Relaxed structures: Cmcm V2B3(111) on P-3m1 SnS2(0001)

3 cells of V2B3(111) on 10 of SnS2(0001), with [11-2] along [5-4-10]; the film is strained by −0.1% and −0.7% in the plane and +0.3% along its normal. The learned potential PET-MAD placed the film on the substrate, for up to three pairs of terminations. DFT then relaxed up to 6 Å on each side of the interface, with the rest of the substrate held and the rest of the film rigid, and the same atoms of each slab alone.

The interface (90 B, 80 S, 40 Sn and 60 V atoms), relaxed in r2SCAN+rVV10:
270
Lattice="-1.832 9.5192 0 -10.9918 -6.3461 0 0 0 46.08" pbc="T T F"
S -9.158 -5.286 6.681
S -10.99 -2.113 6.681
S -7.326 -2.113 6.681
S -3.662 -2.113 6.681
S -9.158 1.06 6.681
S -5.494 1.06 6.681
S -1.83 1.06 6.681
S -7.326 4.234 6.681
S -3.662 4.233 6.681
S -1.83 7.407 6.681
Sn -10.99 -6.343 8.145
Sn -9.158 -3.17 8.145
Sn -5.494 -3.17 8.145
Sn -10.99 0.003 8.145
Sn -7.326 0.003 8.145
Sn -3.662 0.003 8.145
Sn -9.158 3.176 8.145
Sn -5.494 3.176 8.145
Sn -1.83 3.176 8.145
Sn -3.662 6.349 8.145
S -10.992 -4.228 9.608
S -7.328 -4.228 9.608
S -9.16 -1.055 9.608
S -5.496 -1.055 9.608
S -1.832 -1.055 9.608
S -10.992 2.118 9.608
S -7.328 2.118 9.608
S -3.664 2.118 9.608
S -5.496 5.292 9.608
S -1.832 5.292 9.608
S -9.16 -5.288 12.606
S -10.992 -2.115 12.606
S -7.328 -2.115 12.606
S -3.664 -2.115 12.606
S -9.16 1.058 12.606
S -5.496 1.058 12.606
S -1.832 1.058 12.606
S -7.328 4.231 12.606
S -3.664 4.231 12.606
S -1.832 7.404 12.606
Sn -9.16 -3.173 14.069
Sn -5.496 -3.173 14.069
Sn -10.992 0 14.069
Sn -7.328 0 14.069
Sn -3.664 0 14.069
Sn 0 0 14.069
Sn -9.16 3.173 14.069
Sn -5.496 3.173 14.069
Sn -1.832 3.173 14.069
Sn -3.664 6.346 14.069
S -10.992 -4.231 15.533
S -7.328 -4.231 15.533
S -9.16 -1.058 15.533
S -5.496 -1.058 15.533
S -1.832 -1.058 15.533
S -10.992 2.115 15.533
S -7.328 2.115 15.533
S -3.664 2.115 15.533
S -5.496 5.288 15.533
S -1.832 5.288 15.533
S -9.16 -5.288 18.534
S -10.992 -2.115 18.534
S -7.328 -2.115 18.534
S -3.664 -2.115 18.534
S -9.16 1.058 18.534
S -5.496 1.058 18.534
S -1.832 1.058 18.534
S -7.328 4.231 18.534
S -3.664 4.231 18.534
S -1.832 7.404 18.534
Sn -9.16 -3.173 19.997
Sn -5.496 -3.173 19.997
Sn -10.992 0 19.997
Sn -7.328 0 19.997
Sn -3.664 0 19.997
Sn 0 0 19.997
Sn -9.16 3.173 19.997
Sn -5.496 3.173 19.997
Sn -1.832 3.173 19.997
Sn -3.664 6.346 19.997
S -10.992 -4.231 21.461
S -7.328 -4.231 21.461
S -9.16 -1.058 21.461
S -5.496 -1.058 21.461
S -1.832 -1.058 21.461
S -10.992 2.115 21.461
S -7.328 2.115 21.461
S -3.664 2.115 21.461
S -5.496 5.288 21.461
S -1.832 5.288 21.461
S -9.194 1.04 24.102
S -9.1 -5.191 24.211
S -7.237 4.38 24.173
S -7.33 -2.06 24.311
S -3.471 -1.981 24.429
S -11.256 -2.155 24.64
S -5.453 0.942 24.559
S -1.772 7.367 24.596
S -1.872 1.194 24.662
S -3.798 4.197 24.722
Sn -5.378 -3.054 25.548
Sn -9.031 3.146 25.487
Sn -10.861 -6.256 25.8
Sn -9.175 -3.14 25.753
Sn -7.497 0.031 25.851
Sn -10.816 0.024 25.991
Sn -3.645 6.348 26.025
Sn -3.692 0.034 26.087
Sn -5.746 3.087 26.101
Sn -2.054 3.231 26.219
S -3.543 8.515 27.362
S -5.441 -1.322 27.526
S -5.743 5.494 27.473
S -3.575 1.966 27.756
S -2.131 5.293 27.806
S -7.314 -4.121 27.901
S -10.817 2.44 28.089
S -10.73 -4.083 28.464
S -6.59 1.806 28.881
S -8.839 -0.54 29.232
B -12.166 2.53 29.316
B -8.323 4.659 29.42
V -6.907 6.489 29.433
B -0.223 0.823 29.506
V -10.63 4.364 29.528
B -4.711 6.826 29.453
B -7.42 -3.313 29.593
B -3.724 -1.27 29.638
V -3.387 8.529 29.612
B -7.994 1.847 30.052
B -11.677 -0.288 30.204
B -4.298 3.945 30.195
B -5.143 5.385 30.238
B -1.533 7.487 30.218
V -10.26 1.486 30.266
B -8.814 3.291 30.252
V -6.565 3.666 30.339
V -2.944 5.722 30.259
B -5.083 -1.056 30.648
B -8.725 -3.183 30.689
B -1.449 1.027 30.671
V -10.894 -3.701 30.832
V -7.239 -1.556 30.801
V -3.572 0.524 30.845
B -1.061 4.595 30.936
V -9.947 -1.26 31.046
B -8.349 0.4 30.978
V -6.181 0.905 31.023
B -4.665 2.525 31.012
V -2.55 2.99 31.039
B -10.079 3.41 31.443
B -6.394 5.565 31.481
B -2.742 7.641 31.491
V -12.353 3.102 31.58
V -8.658 5.239 31.577
V -5.008 7.329 31.643
B -9.105 -4.62 31.653
B -5.428 -2.487 31.652
B -1.773 -0.382 31.7
B -9.649 0.568 32.212
B -5.974 2.701 32.218
B -2.323 4.803 32.212
V -8.24 2.379 32.322
V -11.925 0.268 32.368
B -10.504 2.051 32.41
B -6.828 4.186 32.442
V -4.586 4.508 32.37
B -3.169 6.284 32.443
B -10.397 -4.448 32.824
B -6.733 -2.324 32.822
B -3.067 -0.214 32.846
V -8.893 -2.816 32.902
V -5.229 -0.702 32.91
V -1.57 1.421 32.917
V -11.548 -2.469 33.099
V -7.884 -0.352 33.073
V -4.207 1.76 33.106
B -10.046 -0.835 33.184
B -6.37 1.282 33.171
B -2.713 3.397 33.181
B -11.758 2.179 33.588
B -8.1 4.289 33.585
B -4.427 6.412 33.608
V -10.343 3.971 33.674
V -6.687 6.085 33.69
V -3.021 8.201 33.699
B -10.771 -5.87 33.78
B -7.11 -3.752 33.778
B -3.446 -1.639 33.795
B -11.334 -0.66 34.344
B -7.67 1.458 34.333
B -4.004 3.572 34.343
V -9.93 1.133 34.441
V -6.266 3.248 34.441
V -2.602 5.364 34.441
B -12.184 0.813 34.539
B -8.52 2.929 34.539
B -4.856 5.044 34.539
B -8.412 -3.574 34.936
B -4.748 -1.458 34.936
B -1.084 0.657 34.936
V -10.57 -4.06 35.01
V -6.906 -1.944 35.01
V -3.242 0.171 35.01
V -9.548 -1.6 35.197
V -5.884 0.516 35.197
V -2.22 2.631 35.197
B -11.71 -2.088 35.274
B -8.046 0.028 35.274
B -4.382 2.143 35.274
B -9.77 3.045 35.699
B -6.106 5.16 35.699
B -2.442 7.276 35.699
V -12.027 2.722 35.788
V -8.363 4.838 35.788
V -4.699 6.953 35.788
B -8.78 -4.996 35.89
B -5.116 -2.881 35.89
B -1.452 -0.766 35.89
B -9.345 0.212 36.435
B -5.681 2.327 36.435
B -2.017 4.442 36.435
V -11.601 -0.108 36.513
V -7.937 2.007 36.513
V -4.273 4.123 36.513
B -10.204 1.685 36.654
B -6.54 3.8 36.654
B -2.876 5.916 36.654
B -10.081 -4.843 37.035
B -6.417 -2.728 37.035
B -2.753 -0.613 37.035
V -8.582 -3.175 37.096
V -4.918 -1.06 37.096
V -1.254 1.055 37.096
V -11.217 -2.849 37.281
V -7.553 -0.734 37.281
V -3.889 1.382 37.281
B -9.745 -1.203 37.38
B -6.081 0.912 37.38
B -2.417 3.028 37.38
V -10.001 3.607 37.841
V -6.337 5.723 37.841
V -2.673 7.838 37.841
B -11.412 1.806 37.948
B -7.748 3.921 37.948
B -4.084 6.037 37.948
B -12.264 3.271 38.116
B -8.6 5.387 38.116
B -4.936 7.502 38.116
V -9.557 0.736 38.53
V -5.893 2.852 38.53
V -2.229 4.967 38.53
B -11.029 -0.996 38.743
B -11.915 0.416 38.725
B -7.365 1.119 38.743
B -8.251 2.531 38.725
B -3.701 3.235 38.743
B -4.587 4.646 38.725
V -10.25 -4.371 39.12
B -8.136 -3.902 39.131
V -6.586 -2.256 39.12
B -4.471 -1.787 39.131
V -2.922 -0.141 39.12
B -0.808 0.329 39.131
V -9.197 -1.981 39.3
V -5.533 0.134 39.3
V -1.869 2.25 39.3
B -11.392 -2.516 39.458
B -7.728 -0.4 39.458
B -4.064 1.715 39.458

The strained slab of Cmcm V2B3(111) alone (90 B and 60 V atoms), relaxed in r2SCAN+rVV10:
150
Lattice="-1.832 9.5192 0 -10.9918 -6.3461 0 0 0 24" pbc="T T F"
B -12.057 2.645 6.958
B -8.393 4.761 6.958
B -4.729 6.876 6.958
B -11.043 -5.464 7.162
B -7.379 -3.348 7.162
B -3.715 -1.233 7.162
V -10.665 4.361 7.212
V -7.001 6.477 7.212
V -3.337 8.592 7.212
B -8.823 3.272 7.602
B -5.159 5.387 7.603
B -1.495 7.502 7.602
B -11.616 -0.253 7.723
B -7.952 1.862 7.723
B -4.289 3.977 7.723
V -10.288 1.578 7.893
V -6.624 3.693 7.893
V -2.96 5.808 7.893
B -8.763 -3.114 8.127
B -5.099 -0.998 8.127
B -1.436 1.117 8.127
V -10.873 -3.678 8.412
V -7.209 -1.563 8.412
V -3.546 0.553 8.412
B -8.371 0.41 8.477
B -4.707 2.525 8.477
B -1.043 4.641 8.477
V -9.881 -1.195 8.6
V -6.217 0.921 8.6
V -2.553 3.036 8.6
B -10.039 3.46 9.034
B -6.375 5.575 9.034
B -2.711 7.691 9.034
B -9.075 -4.567 9.247
B -5.411 -2.452 9.247
B -1.747 -0.336 9.247
V -12.319 3.14 9.188
V -8.655 5.255 9.188
V -4.991 7.371 9.188
B -9.631 0.608 9.774
B -5.967 2.723 9.774
B -2.303 4.839 9.774
V -11.907 0.294 9.922
V -8.243 2.409 9.922
V -4.579 4.525 9.922
B -10.486 2.09 9.993
B -6.823 4.205 9.993
B -3.159 6.321 9.993
B -10.379 -4.416 10.403
B -6.715 -2.3 10.403
B -3.051 -0.185 10.403
V -8.884 -2.776 10.472
V -5.22 -0.66 10.472
V -1.556 1.455 10.472
V -11.527 -2.436 10.651
B -10.028 -0.797 10.74
V -7.863 -0.32 10.651
B -6.364 1.319 10.74
V -4.199 1.795 10.651
B -2.7 3.434 10.74
B -11.742 2.209 11.164
V -10.333 3.998 11.247
B -8.078 4.324 11.164
V -6.669 6.114 11.247
B -4.414 6.44 11.164
V -3.005 8.229 11.247
B -10.758 -5.837 11.358
B -7.094 -3.721 11.358
B -3.43 -1.606 11.358
B -11.319 -0.625 11.903
B -7.655 1.49 11.903
B -3.991 3.606 11.903
V -9.915 1.166 12.007
V -6.251 3.282 12.007
V -2.587 5.397 12.007
B -12.169 0.847 12.106
B -8.505 2.962 12.106
B -4.841 5.078 12.106
B -8.397 -3.54 12.502
B -4.733 -1.425 12.502
B -1.069 0.69 12.502
V -10.556 -4.026 12.576
V -6.892 -1.911 12.576
V -3.228 0.204 12.576
B -11.695 -2.054 12.841
V -9.534 -1.566 12.764
B -8.032 0.061 12.841
V -5.87 0.549 12.764
B -4.368 2.176 12.841
V -2.206 2.665 12.764
B -9.756 3.078 13.266
B -6.092 5.194 13.266
B -2.428 7.309 13.266
V -12.012 2.756 13.355
V -8.348 4.871 13.355
V -4.684 6.987 13.355
B -8.765 -4.963 13.457
B -5.102 -2.848 13.457
B -1.438 -0.732 13.457
B -9.33 0.245 14.001
B -5.666 2.361 14.001
B -2.002 4.476 14.001
V -11.587 -0.074 14.08
V -7.923 2.041 14.08
V -4.259 4.156 14.08
B -10.189 1.718 14.221
B -6.525 3.834 14.221
B -2.861 5.949 14.221
B -10.066 -4.81 14.602
B -6.402 -2.694 14.602
B -2.738 -0.579 14.602
V -8.567 -3.142 14.662
V -4.903 -1.027 14.662
V -1.239 1.089 14.662
V -11.202 -2.815 14.847
V -7.538 -0.7 14.847
V -3.874 1.415 14.847
B -9.731 -1.17 14.946
B -6.067 0.946 14.946
B -2.403 3.061 14.946
V -9.986 3.641 15.408
V -6.322 5.756 15.408
V -2.658 7.872 15.408
B -11.397 1.839 15.515
B -7.733 3.955 15.515
B -4.069 6.07 15.515
B -12.249 3.305 15.683
B -8.585 5.42 15.683
B -4.921 7.536 15.683
V -9.542 0.77 16.096
V -5.878 2.885 16.096
V -2.215 5 16.096
B -11.015 -0.963 16.31
B -11.901 0.449 16.291
B -7.351 1.153 16.31
B -8.237 2.564 16.291
B -3.687 3.268 16.31
B -4.573 4.68 16.291
V -10.236 -4.338 16.686
B -8.121 -3.869 16.697
V -6.572 -2.223 16.686
B -4.457 -1.753 16.697
V -2.908 -0.107 16.686
B -0.793 0.362 16.697
V -9.183 -1.947 16.866
V -5.519 0.168 16.866
V -1.855 2.283 16.866
B -11.377 -2.482 17.024
B -7.713 -0.367 17.024
B -4.05 1.749 17.024
